Relaxed structures from a DFT study of the 180° domain wall on (10-10) in wurtzite Ga0.750In0.250N

They can include metastable forms and reference structures, such as a clean host or a free molecule. Learned potentials proposed many of the starting structures, and made any amorphous part.

The alloy with the wall at one place (81 Ga, 27 In and 108 N atoms), relaxed in r2SCAN+rVV10:
216
Lattice="10.6062 0 0.0046 0 9.7991 -0.0039 0.0113 1.6228 25.541" pbc="T T T"
N 8.12 5.616 0.877
N 2.94 5.762 0.926
N 8.342 8.756 0.906
N 2.978 2.248 0.95
Ga 4.94 2.329 1.007
In 10.302 5.628 0.978
Ga 4.95 5.676 0.957
Ga 4.959 8.897 1.038
Ga 10.305 8.908 1.01
Ga 10.29 2.339 1.051
N 8.311 2.475 1.095
N 2.984 8.89 1.213
Ga 7.617 7.219 1.812
N 5.679 7.263 1.766
N 0.319 0.719 1.926
Ga 2.298 0.737 1.935
N 5.497 0.734 1.931
In 7.611 0.667 1.894
In 2.369 3.995 1.943
N 5.549 4.011 1.899
Ga 7.562 4.061 1.873
Ga 2.288 7.268 1.949
N 0.265 3.885 1.994
N 0.348 7.371 1.981
N 8.29 4.137 3.698
N 8.226 7.235 3.712
Ga 10.282 0.728 3.813
Ga 4.909 0.78 3.791
N 2.956 0.861 3.78
Ga 4.945 3.993 3.829
Ga 10.24 3.991 3.813
N 2.885 7.102 3.781
In 5.007 7.206 3.775
Ga 10.208 7.246 3.795
N 8.367 0.613 3.866
N 3.002 4.008 3.976
N 5.707 9.017 4.64
N 0.316 2.374 4.72
N 5.467 2.378 4.742
In 7.601 2.39 4.709
N 0.289 5.612 4.709
Ga 7.649 5.651 4.716
Ga 7.67 8.84 4.707
N 0.145 8.87 4.705
In 2.259 8.886 4.742
Ga 2.292 2.394 4.78
N 5.69 5.487 4.84
Ga 2.26 5.593 4.794
N 8.341 5.722 6.534
Ga 4.833 2.414 6.602
N 8.443 2.406 6.637
Ga 10.349 2.388 6.603
N 2.936 5.628 6.641
Ga 4.909 5.563 6.642
Ga 10.287 5.62 6.581
N 8.268 8.734 6.579
Ga 10.237 8.848 6.568
In 4.978 8.864 6.637
N 2.868 2.362 6.664
N 2.864 8.881 6.779
N 0.289 0.696 7.421
N 0.352 7.244 7.421
N 5.546 0.895 7.492
Ga 2.243 0.729 7.58
In 7.649 0.711 7.573
N 0.315 4.019 7.589
Ga 2.294 4.015 7.59
N 5.443 3.972 7.608
In 7.587 4.051 7.61
N 5.638 7.082 7.613
Ga 2.296 7.223 7.589
Ga 7.595 7.193 7.551
N 2.955 4.013 9.442
N 2.953 7.215 9.449
N 8.12 7.201 9.437
In 10.248 7.206 9.439
N 2.759 0.735 9.473
In 10.279 0.74 9.484
In 4.914 0.781 9.494
Ga 4.918 4.017 9.496
Ga 10.289 4.012 9.497
Ga 4.954 7.164 9.453
N 8.138 0.724 9.65
N 8.323 4.032 9.606
N 5.646 8.756 10.299
Ga 2.286 2.422 10.361
Ga 7.601 2.426 10.45
Ga 2.329 5.606 10.413
N 5.586 5.597 10.445
Ga 2.285 8.838 10.362
Ga 7.575 8.815 10.391
N 0.356 2.477 10.453
N 5.653 2.509 10.494
N 0.382 5.527 10.473
Ga 7.563 5.616 10.461
N 0.365 8.854 10.542
N 3.027 2.478 12.149
N 8.328 2.497 12.232
N 8.286 8.737 12.209
N 2.865 8.771 12.191
Ga 4.97 2.441 12.321
Ga 10.261 2.408 12.272
N 2.981 5.633 12.286
Ga 4.949 5.59 12.325
N 8.285 5.614 12.311
Ga 10.253 5.603 12.291
In 4.975 8.846 12.319
Ga 10.248 8.839 12.34
N 0.35 3.998 13.079
Ga 2.33 3.994 13.102
Ga 2.245 7.231 13.133
N 5.624 4.007 13.209
Ga 7.612 3.999 13.171
N 5.674 7.109 13.247
N 0.257 7.213 13.216
Ga 7.644 7.212 13.191
In 7.743 10.535 13.214
In 2.321 10.561 13.161
N 5.509 0.855 13.291
N 0.088 10.538 13.252
N 2.49 3.809 15.031
N 7.685 3.823 15.122
N 2.348 7.414 15.077
N 7.677 7.41 15.142
In 0.32 3.905 15.188
Ga 5.684 3.924 15.157
Ga 0.376 7.32 15.187
Ga 5.707 7.292 15.177
Ga 0.314 10.5 15.231
Ga 5.649 10.537 15.233
N 2.304 10.545 15.283
N 7.616 10.524 15.329
N 5.166 5.615 15.949
In 3.028 5.615 15.965
In 8.335 5.617 16.05
Ga 3.022 8.938 16.049
Ga 3.043 2.319 16.11
N 5.013 2.342 16.127
N 10.467 5.73 16.148
N 4.992 8.889 16.088
Ga 8.334 8.938 16.104
N 10.29 8.893 16.099
N 10.228 2.209 16.232
Ga 8.281 2.303 16.174
Ga 0.39 8.93 17.936
N 2.34 8.997 17.872
N 7.64 9.017 17.922
Ga 0.377 2.298 18.028
N 2.339 2.325 17.978
Ga 5.665 2.298 17.988
N 7.647 2.354 18.04
N 2.353 5.498 17.989
Ga 0.412 5.593 18
In 5.663 5.576 18.01
Ga 5.69 8.96 17.96
N 7.769 5.462 18.084
N 10.48 7.274 18.817
N 4.887 3.812 18.871
Ga 2.955 3.925 18.908
N 10.372 3.949 18.924
In 3.028 7.285 18.929
In 8.337 7.294 18.947
Ga 3.016 10.512 18.878
N 5.002 10.512 18.939
Ga 8.325 10.537 18.919
N 10.303 10.494 18.945
Ga 8.414 3.905 18.963
N 5.177 7.406 18.985
N 2.316 4.086 20.749
N 2.316 10.351 20.71
Ga 0.357 3.949 20.81
In 5.732 3.927 20.812
N 7.865 3.942 20.844
Ga 0.35 10.498 20.797
Ga 5.707 10.465 20.807
N 7.681 10.493 20.777
In 0.367 7.264 20.884
Ga 5.694 7.315 20.866
N 2.47 7.255 20.961
N 7.671 7.252 20.971
N 4.943 5.708 21.64
In 3.003 2.312 21.71
Ga 8.388 2.275 21.731
N 5.122 2.184 21.849
N 10.37 2.321 21.759
N 10.326 5.469 21.831
Ga 3.013 5.614 21.755
Ga 8.387 5.599 21.755
Ga 3.078 8.872 21.761
N 5.052 8.911 21.804
Ga 8.291 8.916 21.784
N 10.23 9.023 21.816
N 2.296 8.789 23.55
N 7.689 2.182 23.566
In 5.63 5.632 23.648
N 7.734 5.714 23.552
Ga 0.354 8.896 23.606
N 7.665 8.886 23.632
Ga 5.725 2.239 23.69
Ga 0.361 2.362 23.66
N 2.277 2.442 23.687
Ga 0.425 5.567 23.658
N 2.414 5.595 23.662
Ga 5.704 8.926 23.686
N 10.323 7.239 24.382
In 8.306 3.964 24.526
Ga 2.995 7.267 24.507
Ga 8.33 7.274 24.467
Ga 8.387 10.44 24.514
N 5.041 3.829 24.588
Ga 3.014 3.961 24.56
N 10.478 3.974 24.63
N 4.963 7.385 24.571
In 2.928 10.487 24.625
N 5.121 10.495 24.637
N 10.402 10.513 24.564

The alloy with the wall at one place (81 Ga, 27 In and 108 N atoms), relaxed in r2SCAN+rVV10:
216
Lattice="10.6062 0 -0.0066 0 9.7991 -0.004 -0.0156 1.6227 25.5377" pbc="T T T"
N 2.923 2.529 0.904
N 8.267 2.521 0.931
N 2.916 8.725 0.9
N 8.125 8.729 0.873
Ga 4.897 2.403 0.969
Ga 10.236 2.432 1.007
Ga 4.958 5.647 1.036
Ga 10.297 5.614 1.044
Ga 4.921 8.836 0.954
In 10.292 8.814 1.003
N 2.989 5.637 1.119
N 8.309 5.656 1.115
N 5.445 0.729 1.744
In 2.266 0.736 1.805
In 7.583 0.723 1.824
N 0.32 4.007 1.912
Ga 2.276 4.046 1.89
N 5.616 3.997 1.892
Ga 7.588 4.054 1.884
Ga 7.565 7.232 1.934
N 5.592 7.253 1.927
N 0.135 0.84 1.967
N 0.384 7.118 2.046
Ga 2.329 7.213 1.972
Ga 10.225 4.044 3.75
N 2.97 4.111 3.704
N 8.274 4.125 3.712
N 2.829 0.588 3.824
In 4.933 0.686 3.803
Ga 10.201 0.707 3.822
Ga 4.919 4.067 3.763
Ga 4.94 7.21 3.789
N 8.277 7.239 3.796
Ga 10.238 7.208 3.84
N 2.957 7.263 3.842
N 8.261 0.598 3.861
N 0.139 2.392 4.63
In 7.574 2.409 4.748
Ga 2.296 5.627 4.707
N 5.616 5.625 4.726
Ga 7.591 5.648 4.709
N 5.725 8.728 4.653
Ga 2.2 8.848 4.732
In 2.284 2.392 4.75
N 5.425 2.508 4.792
N 0.306 5.606 4.772
Ga 7.648 8.807 4.758
N 0.227 8.857 4.752
N 3.019 5.489 6.527
N 2.848 8.986 6.546
Ga 4.98 5.57 6.606
N 8.225 5.584 6.58
Ga 10.2 5.624 6.61
In 4.969 8.846 6.621
Ga 10.177 8.849 6.625
Ga 4.916 2.419 6.675
In 10.26 2.394 6.696
N 8.197 8.868 6.665
N 2.938 2.336 6.785
N 8.155 2.397 6.77
N 5.66 0.838 7.507
In 2.233 7.213 7.521
N 0.298 0.57 7.589
Ga 2.239 0.695 7.575
Ga 7.589 0.746 7.561
Ga 2.323 3.995 7.574
N 5.596 4.005 7.586
Ga 7.55 4.018 7.59
N 0.367 4.17 7.649
N 5.638 7.103 7.644
N 0.104 7.234 7.578
Ga 7.606 7.184 7.553
Ga 10.251 0.698 9.407
N 8.304 0.843 9.377
N 3.031 3.88 9.376
Ga 4.972 3.987 9.448
N 8.256 4.013 9.424
N 8.259 7.089 9.394
N 2.77 0.689 9.457
In 4.901 0.734 9.506
Ga 10.218 4.061 9.451
Ga 4.955 7.224 9.487
Ga 10.198 7.194 9.474
N 3.016 7.365 9.484
N 0.265 2.375 10.16
Ga 2.242 2.361 10.258
Ga 7.662 2.405 10.327
Ga 7.538 5.557 10.325
N 5.696 2.472 10.393
In 2.395 5.592 10.43
N 5.525 5.606 10.354
N 0.18 8.86 10.376
Ga 2.216 8.873 10.352
In 7.697 8.882 10.358
N 0.196 5.623 10.459
N 5.531 8.767 10.458
N 2.366 2.466 12.186
In 0.196 2.358 12.299
Ga 5.717 2.378 12.32
N 7.752 2.362 12.315
N 7.546 5.475 12.263
Ga 5.573 5.604 12.316
N 2.289 8.777 12.283
Ga 0.357 5.643 12.427
Ga 0.319 8.842 12.367
Ga 5.634 8.877 12.395
N 7.588 8.992 12.47
N 2.329 5.616 12.555
N 4.93 3.959 13.111
Ga 2.981 3.946 13.234
Ga 8.301 3.989 13.225
In 2.985 10.539 13.228
N 5.116 10.558 13.242
N 10.231 4.112 13.32
N 4.976 7.249 13.255
In 8.279 7.179 13.254
Ga 2.995 7.271 13.276
N 10.392 7.253 13.293
N 10.246 10.386 13.341
Ga 8.275 10.562 13.291
N 2.275 3.797 15.074
Ga 0.312 3.949 15.144
In 5.673 3.931 15.111
N 7.804 3.982 15.105
Ga 5.606 7.267 15.139
N 2.317 7.409 15.106
Ga 5.632 10.529 15.143
N 7.581 10.68 15.103
N 7.547 7.098 15.24
Ga 0.382 7.291 15.156
Ga 0.349 10.499 15.184
N 2.29 10.512 15.262
N 4.965 5.696 15.985
N 4.977 8.912 16.037
Ga 2.947 2.301 16.13
N 10.287 2.32 16.076
Ga 8.316 2.389 16.073
In 2.873 5.597 16.068
Ga 8.37 5.562 16.078
N 10.375 5.626 16.05
Ga 2.995 8.918 16.11
In 8.266 8.907 16.068
N 10.402 8.888 16.109
N 4.902 2.228 16.156
Ga 0.368 2.333 17.933
N 7.553 2.45 17.873
N 7.749 5.482 17.907
Ga 0.348 5.587 17.94
Ga 5.526 8.942 17.943
N 2.327 2.349 17.99
Ga 5.594 2.295 17.982
In 5.628 5.585 17.972
Ga 0.442 8.904 17.952
N 2.391 8.899 17.992
N 7.443 8.908 18.006
N 2.306 5.578 18.142
N 10.245 3.949 18.754
N 10.438 7.259 18.769
N 4.886 7.369 18.831
Ga 8.286 3.935 18.881
In 8.318 7.236 18.924
Ga 2.961 7.263 18.931
Ga 2.975 10.536 18.936
N 10.437 10.512 18.916
N 4.942 3.829 18.971
Ga 2.995 3.924 18.953
N 4.953 10.522 18.966
In 8.288 10.575 18.959
In 0.318 3.929 20.786
N 2.441 3.919 20.808
Ga 5.634 3.89 20.799
N 7.643 3.942 20.774
In 0.365 7.264 20.841
N 2.509 7.259 20.842
In 5.593 7.303 20.829
Ga 0.351 10.527 20.832
N 2.326 10.545 20.796
Ga 5.591 10.546 20.85
N 7.543 10.542 20.946
N 7.737 7.246 20.976
Ga 3.006 5.55 21.694
N 4.93 5.47 21.651
Ga 2.986 8.949 21.727
N 10.202 2.232 21.807
Ga 3.019 2.328 21.766
N 4.985 2.337 21.798
Ga 8.244 2.34 21.804
Ga 8.289 5.55 21.754
Ga 8.274 8.943 21.781
N 10.224 9 21.781
N 10.215 5.59 21.882
N 4.914 9.03 21.852
N 2.289 5.484 23.517
N 2.243 9.02 23.512
Ga 0.323 2.324 23.635
N 2.291 2.326 23.621
N 7.716 5.472 23.58
Ga 0.308 8.933 23.613
N 7.552 9 23.564
Ga 5.628 2.317 23.67
N 7.598 2.368 23.671
Ga 0.329 5.564 23.687
In 5.605 5.573 23.662
Ga 5.61 8.962 23.67
N 10.227 10.521 24.429
Ga 2.937 3.943 24.49
Ga 8.331 3.947 24.529
In 2.836 7.273 24.54
In 8.253 7.271 24.535
Ga 2.967 10.513 24.483
N 4.95 10.531 24.546
Ga 8.242 10.525 24.486
N 4.9 3.836 24.581
N 10.326 3.936 24.569
N 10.492 7.265 24.6
N 5.064 7.377 24.63

The alloy with the wall at one place (81 Ga, 27 In and 108 N atoms), relaxed in r2SCAN+rVV10:
216
Lattice="10.6062 0 0 0 9.7991 0 -0.0314 1.6123 25.5383" pbc="T T T"
N 2.922 2.529 0.905
N 8.267 2.521 0.929
N 2.915 8.727 0.903
N 8.124 8.73 0.87
Ga 4.896 2.403 0.967
Ga 10.235 2.432 1.018
Ga 4.957 5.647 1.03
Ga 4.92 8.837 0.954
In 10.291 8.817 1.011
N 2.987 5.638 1.12
Ga 10.295 5.614 1.055
N 8.308 5.656 1.111
N 5.442 0.73 1.743
In 2.267 0.738 1.809
In 7.58 0.724 1.82
N 0.316 4.006 1.919
Ga 2.271 4.045 1.889
N 5.615 3.998 1.884
Ga 7.587 4.054 1.88
Ga 7.563 7.232 1.927
N 5.59 7.251 1.92
N 0.136 0.841 1.972
N 0.382 7.121 2.05
Ga 2.326 7.214 1.972
N 2.962 4.109 3.703
N 8.271 4.127 3.709
N 2.829 0.594 3.832
In 4.933 0.692 3.805
Ga 10.2 0.709 3.836
Ga 10.222 4.044 3.769
Ga 4.913 4.07 3.752
Ga 4.937 7.209 3.78
N 8.276 7.239 3.788
N 2.951 7.265 3.846
N 8.259 0.602 3.856
Ga 10.236 7.213 3.853
N 0.131 2.389 4.646
N 5.729 8.726 4.631
In 7.569 2.412 4.739
Ga 2.281 5.625 4.698
N 5.609 5.624 4.717
Ga 7.581 5.651 4.696
Ga 7.65 8.807 4.742
Ga 2.189 8.853 4.73
In 2.272 2.395 4.756
N 5.421 2.52 4.781
N 0.297 5.613 4.777
N 0.222 8.861 4.768
N 3.015 5.471 6.519
N 2.852 8.989 6.544
Ga 4.967 5.556 6.6
N 8.219 5.591 6.571
Ga 10.183 5.636 6.63
In 4.96 8.83 6.594
N 8.208 8.869 6.65
Ga 4.897 2.435 6.666
In 10.254 2.363 6.734
Ga 10.188 8.851 6.67
N 2.942 2.349 6.796
N 8.16 2.394 6.762
N 5.623 0.835 7.403
Ga 7.576 0.739 7.5
Ga 7.556 4.021 7.546
In 2.271 7.206 7.482
Ga 7.613 7.191 7.516
N 0.334 0.567 7.612
Ga 2.306 0.703 7.582
Ga 2.302 3.993 7.556
N 5.573 4.003 7.569
N 0.33 4.163 7.589
N 5.61 7.094 7.593
N 0.084 7.233 7.593
N 7.691 0.823 9.419
Ga 0.402 0.684 9.548
In 5.523 0.717 9.519
N 2.301 3.893 9.488
Ga 0.334 4.021 9.526
Ga 5.683 4.011 9.538
N 7.671 3.994 9.493
N 7.667 7.118 9.468
Ga 5.687 7.172 9.545
N 2.431 0.707 9.563
Ga 0.298 7.245 9.566
N 2.253 7.325 9.581
N 10.258 2.346 10.244
Ga 8.308 2.379 10.33
Ga 3.015 2.375 10.401
N 5.112 5.601 10.449
Ga 8.318 5.556 10.405
In 8.32 8.899 10.398
N 4.96 2.493 10.481
In 3 5.598 10.499
N 10.307 5.613 10.499
N 4.947 8.718 10.495
Ga 2.973 8.852 10.457
N 10.438 8.891 10.493
N 7.703 2.365 12.243
N 2.405 2.458 12.228
N 7.603 5.485 12.225
In 0.291 2.35 12.291
Ga 5.702 2.381 12.28
Ga 5.657 5.6 12.311
N 2.341 8.78 12.293
Ga 5.626 8.866 12.346
Ga 0.371 5.633 12.386
Ga 0.394 8.845 12.363
N 7.552 8.988 12.383
N 2.317 5.611 12.525
N 4.963 3.974 13.129
Ga 8.311 3.972 13.21
N 5.14 10.549 13.234
Ga 8.257 10.562 13.248
Ga 3.004 3.963 13.267
N 10.249 4.095 13.312
N 5.004 7.236 13.257
In 8.293 7.205 13.252
Ga 3.01 7.254 13.297
N 10.418 7.253 13.287
N 10.251 10.387 13.337
In 3.014 10.531 13.29
N 2.284 3.801 15.089
Ga 0.316 3.948 15.135
In 5.688 3.928 15.121
N 7.819 3.977 15.09
Ga 0.39 7.284 15.148
Ga 5.617 7.265 15.136
N 2.328 7.401 15.116
Ga 5.647 10.523 15.133
N 7.596 10.675 15.076
N 7.56 7.1 15.231
Ga 0.34 10.497 15.178
N 2.284 10.508 15.292
N 4.979 5.696 15.992
N 4.985 8.91 16.037
Ga 2.955 2.301 16.143
N 10.295 2.32 16.083
Ga 8.327 2.384 16.061
In 2.887 5.596 16.087
Ga 8.382 5.559 16.067
N 10.384 5.623 16.054
Ga 3.003 8.912 16.123
In 8.276 8.909 16.065
N 10.41 8.881 16.113
N 4.91 2.22 16.154
Ga 0.374 2.331 17.932
N 7.56 2.445 17.862
N 7.758 5.48 17.898
Ga 0.352 5.584 17.939
Ga 5.532 8.941 17.942
N 2.333 2.349 17.999
Ga 5.601 2.29 17.98
In 5.638 5.585 17.978
Ga 0.447 8.901 17.951
N 2.396 8.895 18
N 7.449 8.908 18
N 2.31 5.576 18.154
N 10.25 3.946 18.76
N 10.443 7.256 18.775
N 4.892 7.368 18.834
Ga 8.292 3.932 18.874
In 8.324 7.234 18.918
Ga 2.967 7.261 18.939
Ga 2.981 10.533 18.941
N 10.442 10.509 18.922
N 4.949 3.825 18.97
Ga 3.001 3.922 18.96
N 4.959 10.52 18.966
In 8.294 10.574 18.956
In 0.322 3.928 20.786
N 2.445 3.917 20.813
Ga 5.638 3.888 20.799
N 7.648 3.94 20.768
In 0.368 7.263 20.841
N 2.513 7.258 20.847
In 5.599 7.303 20.831
Ga 0.355 10.525 20.832
N 2.33 10.543 20.799
Ga 5.595 10.545 20.85
N 7.548 10.541 20.944
N 7.742 7.244 20.971
Ga 3.01 5.548 21.698
N 4.934 5.468 21.65
Ga 2.989 8.948 21.73
N 10.205 2.23 21.813
Ga 3.022 2.325 21.769
N 4.988 2.335 21.797
Ga 8.247 2.339 21.802
Ga 8.292 5.548 21.751
Ga 8.278 8.941 21.779
N 10.227 8.998 21.788
N 10.218 5.588 21.889
N 4.917 9.029 21.852
N 2.29 5.482 23.518
N 2.244 9.02 23.514
Ga 0.324 2.323 23.636
N 2.292 2.325 23.622
N 7.718 5.471 23.577
Ga 0.31 8.932 23.614
N 7.554 8.998 23.562
Ga 5.629 2.315 23.67
N 7.599 2.367 23.669
Ga 0.331 5.563 23.689
In 5.607 5.572 23.661
Ga 5.612 8.962 23.67
N 10.228 10.52 24.437
Ga 2.936 3.941 24.491
Ga 8.333 3.947 24.527
In 2.835 7.271 24.54
In 8.257 7.269 24.532
Ga 2.967 10.513 24.486
N 4.95 10.53 24.546
Ga 8.244 10.524 24.483
N 4.899 3.834 24.58
N 10.327 3.935 24.578
N 10.495 7.264 24.609
N 5.063 7.376 24.626

The alloy with the wall at one place (81 Ga, 27 In and 108 N atoms), relaxed in r2SCAN+rVV10:
216
Lattice="10.6062 0 0 0 9.7991 0 -0.0314 1.6123 25.5383" pbc="T T T"
N 2.931 2.529 0.914
N 8.274 2.522 0.932
N 2.923 8.726 0.91
N 8.132 8.728 0.874
Ga 4.904 2.403 0.976
Ga 10.243 2.432 1.016
Ga 4.966 5.647 1.042
Ga 4.928 8.836 0.961
In 10.299 8.814 1.012
N 2.997 5.638 1.129
Ga 10.303 5.614 1.054
N 8.315 5.656 1.116
In 2.275 0.736 1.816
N 5.452 0.729 1.751
In 7.591 0.723 1.824
N 0.327 4.007 1.914
Ga 2.283 4.045 1.899
N 5.624 3.997 1.897
Ga 7.596 4.054 1.886
Ga 7.573 7.232 1.936
N 5.6 7.253 1.932
N 0.143 0.84 1.967
Ga 2.336 7.214 1.982
N 0.391 7.119 2.051
N 2.977 4.112 3.712
N 8.283 4.126 3.713
N 2.839 0.59 3.836
In 4.942 0.687 3.81
Ga 10.21 0.707 3.829
Ga 10.234 4.045 3.759
Ga 4.926 4.069 3.767
Ga 4.947 7.21 3.792
N 8.287 7.24 3.797
N 8.269 0.599 3.86
Ga 10.247 7.21 3.852
N 2.964 7.265 3.852
N 0.152 2.391 4.629
In 7.581 2.409 4.746
Ga 2.303 5.627 4.716
N 5.625 5.626 4.73
Ga 7.601 5.649 4.712
N 5.734 8.727 4.656
Ga 2.21 8.85 4.746
In 2.296 2.394 4.765
N 5.431 2.512 4.797
N 0.314 5.606 4.777
Ga 7.658 8.808 4.758
N 0.238 8.861 4.757
N 3.026 5.487 6.534
Ga 4.985 5.569 6.606
N 8.235 5.587 6.582
Ga 10.21 5.623 6.622
In 4.977 8.84 6.622
Ga 10.188 8.855 6.634
N 2.855 8.991 6.562
Ga 4.926 2.424 6.68
In 10.267 2.389 6.697
N 8.209 8.868 6.66
N 2.95 2.337 6.802
N 8.163 2.399 6.764
N 5.681 0.836 7.49
In 2.252 7.213 7.54
N 0.303 0.576 7.608
Ga 2.245 0.699 7.6
Ga 7.614 0.746 7.562
Ga 2.337 3.997 7.595
N 5.602 4.012 7.596
Ga 7.559 4.019 7.59
N 0.376 4.159 7.649
N 0.119 7.24 7.572
Ga 7.618 7.188 7.556
N 5.647 7.097 7.653
Ga 10.279 0.706 9.441
N 8.313 0.845 9.379
N 3.031 3.907 9.401
N 8.25 4 9.418
Ga 10.221 4.035 9.444
N 8.262 7.113 9.393
N 2.77 0.694 9.483
In 4.899 0.728 9.464
Ga 4.98 4.015 9.457
Ga 4.97 7.198 9.493
Ga 10.203 7.224 9.46
N 3.024 7.345 9.503
N 0.322 2.382 10.238
Ga 2.274 2.374 10.325
Ga 7.604 2.4 10.326
N 5.66 2.465 10.401
N 0.184 5.627 10.416
N 5.588 5.609 10.435
Ga 7.579 5.564 10.353
N 0.239 8.86 10.417
Ga 2.234 8.868 10.402
In 7.649 8.895 10.376
In 2.312 5.598 10.47
N 5.538 8.767 10.46
N 8.114 2.345 12.207
Ga 4.965 2.414 12.21
N 2.993 2.499 12.16
N 8.306 5.482 12.159
N 2.952 8.756 12.209
In 10.24 2.34 12.281
Ga 4.945 5.635 12.321
Ga 10.241 5.621 12.288
Ga 4.898 8.826 12.286
Ga 10.28 8.888 12.334
N 8.343 9.036 12.382
N 3.003 5.62 12.498
N 5.638 3.996 13.054
Ga 7.607 3.964 13.106
N 5.465 10.524 13.145
Ga 2.312 3.982 13.223
N 0.336 4.097 13.232
N 0.244 7.237 13.189
In 7.668 7.208 13.174
Ga 2.277 7.259 13.214
N 5.493 7.263 13.226
In 2.465 10.536 13.232
Ga 7.504 10.586 13.15
N 0.291 10.419 13.297
N 7.825 3.984 15.057
N 2.277 7.412 15.148
N 7.532 10.684 15.084
N 2.302 3.796 15.168
Ga 0.315 3.946 15.178
In 5.624 3.928 15.164
Ga 0.323 7.282 15.171
Ga 5.606 7.278 15.18
Ga 0.374 10.502 15.23
Ga 5.563 10.517 15.154
N 7.583 7.108 15.276
N 2.336 10.514 15.36
Ga 8.305 2.39 16.022
Ga 8.373 5.547 16.05
N 4.963 5.71 16.005
In 8.262 8.939 16.038
N 10.276 2.317 16.085
In 2.878 5.619 16.081
N 10.362 5.616 16.057
Ga 3 8.9 16.136
N 4.966 8.902 16.058
N 10.386 8.894 16.116
N 4.904 2.219 16.181
Ga 2.967 2.304 16.185
Ga 0.367 2.332 17.944
N 7.564 2.446 17.851
N 7.752 5.472 17.892
Ga 0.35 5.584 17.945
N 2.324 2.349 18.029
Ga 5.612 2.288 18.001
In 5.636 5.586 17.992
Ga 0.441 8.899 17.958
N 2.388 8.889 18.016
Ga 5.534 8.943 17.959
N 7.448 8.914 17.99
N 2.307 5.578 18.158
N 10.248 3.948 18.765
N 10.435 7.254 18.774
N 4.89 7.369 18.844
Ga 8.29 3.93 18.87
In 8.316 7.234 18.901
N 10.439 10.508 18.927
N 4.947 3.825 18.978
Ga 2.997 3.926 18.971
Ga 2.963 7.259 18.951
Ga 2.975 10.53 18.954
N 4.956 10.52 18.978
In 8.292 10.575 18.952
In 0.323 3.928 20.791
N 2.446 3.92 20.825
Ga 5.639 3.888 20.807
N 7.648 3.939 20.77
In 0.365 7.262 20.84
In 5.602 7.302 20.84
Ga 0.355 10.525 20.838
N 2.33 10.541 20.812
N 2.511 7.256 20.858
Ga 5.596 10.544 20.86
N 7.549 10.541 20.944
N 7.747 7.244 20.964
Ga 3.01 5.549 21.709
N 4.936 5.469 21.659
Ga 8.294 5.549 21.75
Ga 2.989 8.946 21.74
N 10.206 2.23 21.817
Ga 3.023 2.326 21.777
N 4.99 2.335 21.805
Ga 8.249 2.338 21.804
Ga 8.28 8.94 21.777
N 10.229 8.997 21.791
N 10.22 5.589 21.891
N 4.919 9.028 21.86
N 2.295 5.483 23.529
N 2.249 9.019 23.524
Ga 0.329 2.323 23.639
N 2.296 2.325 23.631
N 7.722 5.472 23.578
Ga 0.314 8.931 23.617
N 7.559 8.998 23.562
Ga 5.634 2.315 23.677
N 7.604 2.366 23.672
Ga 0.335 5.564 23.691
In 5.611 5.572 23.67
Ga 5.616 8.961 23.678
N 10.233 10.519 24.438
Ga 2.942 3.941 24.5
Ga 8.338 3.947 24.529
In 8.26 7.269 24.535
Ga 2.972 10.512 24.494
Ga 8.248 10.523 24.486
N 4.905 3.834 24.589
N 10.331 3.935 24.578
In 2.842 7.272 24.55
N 10.497 7.264 24.61
N 5.071 7.376 24.637
N 4.956 10.53 24.553
